Relaxed surfaces of MgTbAlTe4 (Pnma)

Miller indices refer to the conventional cell with roughly a = 15.2 Å, b = 8.5 Å, c = 6.9 Å. A slab's termination, or an adsorbate's site, needn't be the most stable one. Unless it was free, the lattice is the bulk crystal's, which may come from another functional.

A (100) slab (4 Al, 4 Mg, 4 Tb and 16 Te atoms), relaxed in r2SCAN+rVV10 with the first 12 atoms held:
28
Lattice="7.0152 0 0 0 8.6323 0 0 0 30.1534" pbc="T T F"
Tb 3.555 6.474 12.33
Tb 0.047 2.158 12.681
Te 5.276 4.392 13.804
Te 5.276 8.556 13.804
Te 1.951 6.474 14.971
Al 6.387 6.474 14.994
Te 1.836 2.158 15.159
Mg 3.508 0 16.24
Mg 3.508 4.316 16.24
Te 5.179 6.474 17.321
Al 0.628 2.158 17.486
Te 5.064 2.158 17.509
Te 1.14 2.158 7.763
Mg 6.633 0.123 9.231
Mg 6.633 4.193 9.231
Te 5.1 6.474 9.538
Al 2.479 2.158 9.968
Te 5.045 2.158 10.321
Te 1.635 0.01 11.264
Te 1.635 4.306 11.264
Te 1.677 0.083 18.7
Te 1.677 4.234 18.7
Tb 3.532 2.158 20.01
Tb 6.922 6.474 19.98
Te 5.12 4.377 21.341
Te 5.12 8.572 21.341
Al 3.686 6.474 21.654
Te 1.406 6.474 22.567

A (201) slab (12 Al, 12 Mg, 12 Tb and 48 Te atoms), relaxed in r2SCAN+rVV10:
84
Lattice="8.6323 0 0 0 20.4939 0 0 0 31.8279" pbc="T T F"
Te 2.133 17.384 7.597
Te 6.145 2.412 8.201
Te 2.248 2.59 8.721
Te 2.152 13.049 8.798
Tb 2.098 20.024 8.841
Mg 8.367 3.559 9.033
Al 2.143 15.574 9.424
Te 8.626 9.591 10.227
Te 4.425 9.666 10.187
Al 6.331 1.084 10.327
Te 8.37 19.826 10.542
Te 4.425 19.743 10.595
Mg 0.35 12.35 10.896
Mg 4.011 12.413 10.887
Te 4.264 5.492 10.992
Al 2.343 3.743 11.117
Te 0.211 5.4 11.062
Tb 2.269 7.835 11.134
Te 4.238 15.541 11.13
Te 0.084 15.56 11.159
Tb 6.47 17.536 11.191
Al 6.514 9.685 11.765
Te 6.504 12.249 12.502
Te 6.473 2.011 12.804
Tb 6.427 5.094 13.077
Te 2.182 12.543 13.059
Te 2.19 2.127 13.166
Mg 0.034 0.173 13.401
Tb 2.171 15.606 13.394
Mg 4.289 0.153 13.454
Te 6.51 8.065 13.833
Te 2.144 18.635 13.782
Te 6.475 18.636 13.914
Te 2.196 8.23 14.056
Al 2.182 10.724 14.865
Te 4.395 4.886 15.402
Te 8.573 4.881 15.366
Te 8.535 15.055 15.446
Te 4.414 15.042 15.476
Tb 6.48 12.746 15.575
Al 6.469 16.679 15.595
Mg 0.031 7.839 15.908
Mg 4.347 7.852 15.92
Al 2.153 19.506 16.232
Tb 2.164 2.945 16.253
Te 0.097 0.649 16.352
Te 4.219 0.636 16.382
Te 0.079 10.805 16.426
Te 4.257 10.81 16.461
Al 6.498 4.967 16.963
Te 6.512 7.461 17.772
Te 2.159 17.549 17.914
Te 2.194 7.626 17.995
Te 6.46 17.55 18.046
Tb 6.487 0.086 18.434
Mg 4.351 15.518 18.427
Mg 8.605 15.538 18.374
Te 6.506 13.564 18.662
Te 6.498 3.148 18.769
Tb 2.11 10.597 18.751
Te 2.157 13.68 19.024
Te 2.188 3.442 19.326
Al 2.198 6.006 20.063
Tb 2.154 18.649 20.637
Te 4.401 0.131 20.669
Te 8.554 0.15 20.698
Tb 6.585 7.856 20.693
Al 6.659 11.948 20.711
Te 8.58 10.199 20.835
Te 4.527 10.291 20.765
Mg 4.666 3.341 20.932
Mg 8.327 3.278 20.941
Te 0.109 16.442 21.233
Te 4.053 16.359 21.286
Al 2.015 14.607 21.501
Te 0.108 6.025 21.641
Te 4.31 6.1 21.601
Al 6.46 0.117 22.404
Mg 4.051 12.132 22.795
Te 6.468 2.642 23.029
Tb 6.415 16.161 22.987
Te 6.564 13.101 23.107
Te 1.828 13.279 23.627
Te 6.45 18.8 24.231

A (011) slab (8 Al, 8 Mg, 8 Tb and 32 Te atoms), relaxed in r2SCAN+rVV10 with the first 22 atoms held:
56
Lattice="11.1234 0 0 0 14.938 0 0 0 26.5748" pbc="T T F"
Al 4.283 1.246 11.439
Al 9.845 6.223 11.439
Te 6.599 2.436 11.89
Te 1.038 5.033 11.89
Te 6.618 9.905 11.867
Tb 9.478 11.028 11.89
Tb 3.917 11.379 11.89
Te 1.056 12.502 11.867
Te 2.905 8.738 13.134
Te 8.467 13.669 13.134
Mg 0 0 13.287
Mg 5.562 7.469 13.287
Te 2.656 1.269 13.441
Te 8.218 6.2 13.441
Te 10.067 2.436 14.708
Tb 7.207 3.559 14.685
Tb 1.645 3.91 14.685
Te 4.505 5.033 14.708
Te 10.086 9.905 14.685
Te 4.524 12.502 14.685
Al 1.279 8.715 15.136
Al 6.84 13.692 15.136
Te 6.74 1.299 7.653
Te 1.283 0.278 7.851
Mg 4.076 0.602 8.253
Te 9.263 4.898 9.123
Te 3.275 9.983 9.165
Te 9.081 12.497 9.17
Tb 6.475 3.755 9.295
Tb 0.494 2.997 9.436
Te 3.497 3.024 9.625
Al 0.043 13.931 9.787
Al 5.301 8.774 9.991
Mg 7.605 14.787 10.033
Te 4.901 6.323 10.394
Te 10.53 8.528 10.437
Te 4.875 13.864 10.412
Mg 2.069 7.64 10.715
Te 10.067 1.136 10.96
Te 6.618 8.605 15.614
Mg 3.493 0.171 15.86
Te 6.155 1.059 16.138
Te 0.687 6.395 16.163
Te 0.66 13.792 16.181
Mg 9.08 7.318 16.541
Al 0.261 1.305 16.584
Al 5.519 6.462 16.788
Te 2.065 10.493 16.95
Tb 5.068 10.466 17.138
Tb 10.21 11.224 17.28
Te 2.286 2.514 17.41
Te 7.604 5.028 17.405
Te 7.422 12.367 17.452
Mg 1.486 8.071 18.321
Te 4.279 7.747 18.723
Te 9.945 8.768 18.922

A (111) slab (12 Al, 12 Mg, 12 Tb and 48 Te atoms), relaxed in r2SCAN+rVV10 with the first 41 atoms held:
84
Lattice="11.1234 0 0 4.4243 15.8991 0 0 0 31.714" pbc="T T F"
Al 4.283 1.803 12.073
Te 12.891 14.76 12.805
Te 6.599 2.767 12.904
Al 5.703 9.419 12.989
Te 3.387 10.692 12.973
Te 4.941 6.912 13.073
Mg 0 0 13.383
Mg 2.212 7.95 13.383
Te 10.607 8.987 13.693
Te 12.161 5.208 13.794
Al 9.845 6.48 13.778
Te 8.948 13.132 13.862
Te 2.656 1.139 13.962
Al 11.265 14.096 14.694
Te 6.618 9.792 15.44
Te 5.045 13.973 15.511
Te 10.067 1.802 15.552
Te 8.218 5.773 15.651
Tb 9.478 10.84 15.846
Tb 7.207 2.865 15.915
Mg 5.562 7.017 15.941
Mg 7.774 14.967 15.941
Tb 1.645 3.195 16.035
Tb 3.917 11.17 15.966
Te 2.905 8.262 16.231
Te 12.18 12.233 16.33
Te 6.078 0.062 16.371
Te 4.505 4.243 16.442
Al 15.406 15.838 17.188
Te 8.467 12.896 17.92
Te 2.175 0.903 18.019
Al 12.402 7.555 18.104
Te 10.086 8.827 18.088
Te 11.64 5.048 18.188
Mg 8.911 6.085 18.498
Mg 11.123 14.035 18.498
Te 6.182 7.123 18.808
Te 7.737 3.343 18.909
Al 5.42 4.616 18.893
Te 4.524 11.268 18.977
Te 13.78 15.174 19.077
Te 1.852 0.921 7.596
Te 6.716 3.077 8.6
Te 13.591 14.999 8.614
Mg 4.153 1.822 8.748
Al 0.328 0.144 9.479
Te 10.985 11.734 10.082
Mg 7.847 1.033 10.273
Te 12.57 7.624 10.458
Te 9.529 15.723 10.577
Te 3.24 3.793 10.703
Tb 13.711 12.88 10.717
Tb 6.086 4.831 10.892
Tb 11.533 4.883 10.891
Mg 10.195 9.124 10.907
Tb 8.36 12.877 10.935
Te 7.313 10.026 11.022
Te 10.476 1.959 11.23
Te 5.503 14.046 11.181
Te 8.803 6.126 11.385
Al 6.865 12.201 19.854
Te 3.746 3.769 20.632
Te 13.232 7.988 20.641
Te 10.051 15.813 20.664
Tb 5.092 8.856 20.847
Te 11.957 11.941 20.786
Tb 10.413 9.301 20.921
Mg 14.665 13.371 20.938
Tb 2.672 0.819 21.042
Mg 12.366 5.18 21.061
Tb 8.302 1.399 21.235
Te 11.173 2.385 21.481
Te 9.641 6.407 21.481
Te 7.665 10.288 21.527
Te 6.169 13.93 21.698
Al 11.415 14.107 21.985
Al 7.493 5.647 22.619
Mg 4.402 4.211 23.314
Te 5.492 7.03 23.288
Te 13.369 14.998 23.251
Te 7.187 3.277 23.445
Al 1.41 2.953 23.601
Te 3.325 1.406 24.034
Te 1.781 5.379 23.995
